Relaxed crystal structures

RbNbO3 (Pbcm), relaxed in r2SCAN:
{"group": "Pbcm", "cell": {"a": 5.827, "b": 10.791, "c": 5.857}, "sites": [["Rb", "4d", 0.961, 0.3864, 0.25], ["Nb", "4d", 0.4805, 0.1494, 0.25], ["O", "4d", 0.1733, 0.1399, 0.25], ["O", "4d", 0.606, -0.001, 0.25], ["O", "4c", 0.5931, 0.25, 0]]}

Rb2TaNbO6 (C2/m), relaxed in r2SCAN:
{"group": "C2/m", "cell": {"a": 9.65, "b": 8.524, "c": 8.134, "beta": 95.21}, "sites": [["Rb", "4i", 0.1611, 0.5, 0.2353], ["Rb", "4h", 0, 0.2324, 0.5], ["Ta", "4g", 0, 0.1881, 0], ["Nb", "4i", 0.262, 0, 0.1987], ["O", "4i", 0.1207, 0, 0.9446], ["O", "4i", 0.3325, 0, 0.4111], ["O", "8j", 0.1216, 0.1669, 0.2113], ["O", "8j", 0.888, 0.3394, 0.104]]}

Rb2NbVO6 (P21/m), relaxed in r2SCAN:
{"group": "P2_1/m", "cell": {"a": 5.519, "b": 5.807, "c": 11.147, "beta": 89.44}, "sites": [["Rb", "2e", 0.9335, 0.25, 0.3975], ["Rb", "2e", 0.9551, 0.75, 0.1104], ["Nb", "2e", 0.4677, 0.25, 0.1517], ["V", "2e", 0.4818, 0.75, 0.3356], ["O", "2e", 0.1441, 0.25, 0.1439], ["O", "2e", 0.5945, 0.25, 0.0046], ["O", "2e", 0.1846, 0.75, 0.3529], ["O", "2e", 0.6162, 0.75, 0.4656], ["O", "4f", 0.5802, 0.9944, 0.2483]]}

Rb2TaNbO6 (Ima2), relaxed in r2SCAN:
{"group": "Ima2", "cell": {"a": 7.556, "b": 10.674, "c": 7.619}, "sites": [["Rb", "4b", 0.25, 0.7545, 0.003], ["Rb", "4a", 0, 0.5, 0.263], ["Nb", "4b", 0.25, 0.2502, 0.0285], ["Ta", "4a", 0, 0, 0.267], ["O", "4b", 0.25, 0.3116, 0.2606], ["O", "4b", 0.25, 0.9399, 0.2616], ["O", "8c", 0.0653, 0.125, 0.0783], ["O", "8c", 0.0648, 0.125, 0.4462]]}

Rb2NbO2(AsO4) (C2221), relaxed in r2SCAN:
{"group": "C222_1", "cell": {"a": 11.781, "b": 9.922, "c": 6.063}, "sites": [["Rb", "8c", 0.1843, 0.6594, 0.2466], ["Nb", "4a", 0.0166, 0, 0], ["As", "4b", 0, 0.3059, 0.25], ["O", "8c", 0.1096, 0.9925, 0.2487], ["O", "8c", 0.9998, 0.2023, 0.0189], ["O", "8c", 0.1228, 0.3873, 0.2499]]}

Rb2NbVO6 (C2221), relaxed in r2SCAN:
{"group": "C222_1", "cell": {"a": 11.699, "b": 9.919, "c": 6.109}, "sites": [["Rb", "8c", 0.1823, 0.6654, 0.2458], ["Nb", "4a", 0.0168, 0, 0], ["V", "4b", 0, 0.3034, 0.25], ["O", "8c", 0.1111, 0.9949, 0.2463], ["O", "8c", 0.9985, 0.2014, 0.0116], ["O", "8c", 0.1184, 0.3949, 0.2471]]}

Rb2NbVO6 (P21/m), relaxed in r2SCAN:
{"group": "P2_1/m", "cell": {"a": 5.445, "b": 5.516, "c": 11.316, "beta": 90.2}, "sites": [["Rb", "2e", 0.588, 0.25, 0.3992], ["Rb", "2e", 0.5288, 0.75, 0.1238], ["Nb", "2e", 0.054, 0.25, 0.1222], ["V", "2e", 0.0194, 0.75, 0.3267], ["O", "2e", 0.3773, 0.25, 0.1363], ["O", "2a", 0, 0, 0], ["O", "2e", 0.319, 0.75, 0.3519], ["O", "2e", 0.8646, 0.75, 0.4506], ["O", "4f", 0.9354, 0.0071, 0.2383]]}

Rb2NbO2(AsO4) (P21/m), relaxed in r2SCAN:
{"group": "P2_1/m", "cell": {"a": 5.672, "b": 5.395, "c": 11.234, "beta": 89.71}, "sites": [["Rb", "2e", 0.5725, 0.25, 0.4011], ["Rb", "2e", 0.5344, 0.75, 0.1301], ["Nb", "2e", 0.0548, 0.25, 0.1232], ["As", "2e", 0.0119, 0.75, 0.3316], ["O", "2e", 0.3639, 0.25, 0.1361], ["O", "2a", 0, 0, 0], ["O", "2e", 0.3012, 0.75, 0.3485], ["O", "2e", 0.8298, 0.75, 0.4456], ["O", "4f", 0.9341, -0.0005, 0.2396]]}

Rb2NbSbO6 (P21/m), relaxed in r2SCAN:
{"group": "P2_1/m", "cell": {"a": 7.841, "b": 6.079, "c": 7.92, "beta": 99.96}, "sites": [["Rb", "2e", 0.9998, 0.25, 0.1372], ["Rb", "2e", 0.3116, 0.75, 0.4257], ["Sb", "2b", 0.5, 0, 0], ["Nb", "2e", 0.22, 0.25, 0.6973], ["O", "2e", 0.0174, 0.25, 0.7761], ["O", "2e", 0.1784, 0.25, 0.4685], ["O", "4f", 0.3637, 0.996, 0.7613], ["O", "2e", 0.3562, 0.75, 0.0626], ["O", "2e", 0.3479, 0.25, 0.0474]]}

Rb2NbVO6 (P21/m), relaxed in PBEsol:
{"group": "P2_1/m", "cell": {"a": 5.44, "b": 5.499, "c": 11.292, "beta": 89.73}, "sites": [["Rb", "2e", 0.592, 0.25, 0.3999], ["Rb", "2e", 0.5312, 0.75, 0.1258], ["Nb", "2e", 0.0547, 0.25, 0.1217], ["V", "2e", 0.0178, 0.75, 0.3266], ["O", "2e", 0.3787, 0.25, 0.1344], ["O", "2a", 0, 0, 0], ["O", "2e", 0.3174, 0.75, 0.3527], ["O", "2e", 0.8589, 0.75, 0.4505], ["O", "4f", 0.9352, 0.0076, 0.2383]]}

Rb2NbVO6 (C2/m), relaxed in PBEsol:
{"group": "C2/m", "cell": {"a": 22.776, "b": 5.597, "c": 5.357, "beta": 94.02}, "sites": [["Rb", "4i", 0.0645, 0.5, 0.3911], ["Rb", "4i", 0.2002, 0, 0.3992], ["Nb", "4i", 0.0634, 0, 0.9128], ["V", "4i", 0.165, 0.5, 0.9517], ["O", "4i", 0.066, 0, 0.5849], ["O", "4g", 0, 0.2218, 0], ["O", "8j", 0.1215, 0.2465, 0.029], ["O", "4i", 0.1763, 0.5, 0.6494], ["O", "4i", 0.2277, 0.5, 0.1212]]}

K2NbVO6 (C2/m), relaxed in PBEsol:
{"group": "C2/m", "cell": {"a": 22.133, "b": 5.582, "c": 5.034, "beta": 94.56}, "sites": [["K", "4i", 0.0642, 0.5, 0.3802], ["K", "4i", 0.2009, 0, 0.4022], ["Nb", "4i", 0.0655, 0, 0.9143], ["V", "4i", 0.1694, 0.5, 0.9511], ["O", "4i", 0.0688, 0, 0.5651], ["O", "4g", 0, 0.2236, 0], ["O", "8j", 0.1251, 0.2473, 0.0397], ["O", "4i", 0.176, 0.5, 0.6259], ["O", "4i", 0.2367, 0.5, 0.1118]]}

Rb2NbVO6 (C2/m), relaxed in r2SCAN:
{"group": "C2/m", "cell": {"a": 22.853, "b": 5.614, "c": 5.369, "beta": 93.73}, "sites": [["Rb", "4i", 0.0643, 0.5, 0.3934], ["Rb", "4i", 0.1997, 0, 0.4038], ["Nb", "4i", 0.0636, 0, 0.9121], ["V", "4i", 0.1651, 0.5, 0.9499], ["O", "4i", 0.0662, 0, 0.5851], ["O", "4g", 0, 0.2208, 0], ["O", "8j", 0.1215, 0.2469, 0.0266], ["O", "4i", 0.1764, 0.5, 0.6487], ["O", "4i", 0.2274, 0.5, 0.118]]}
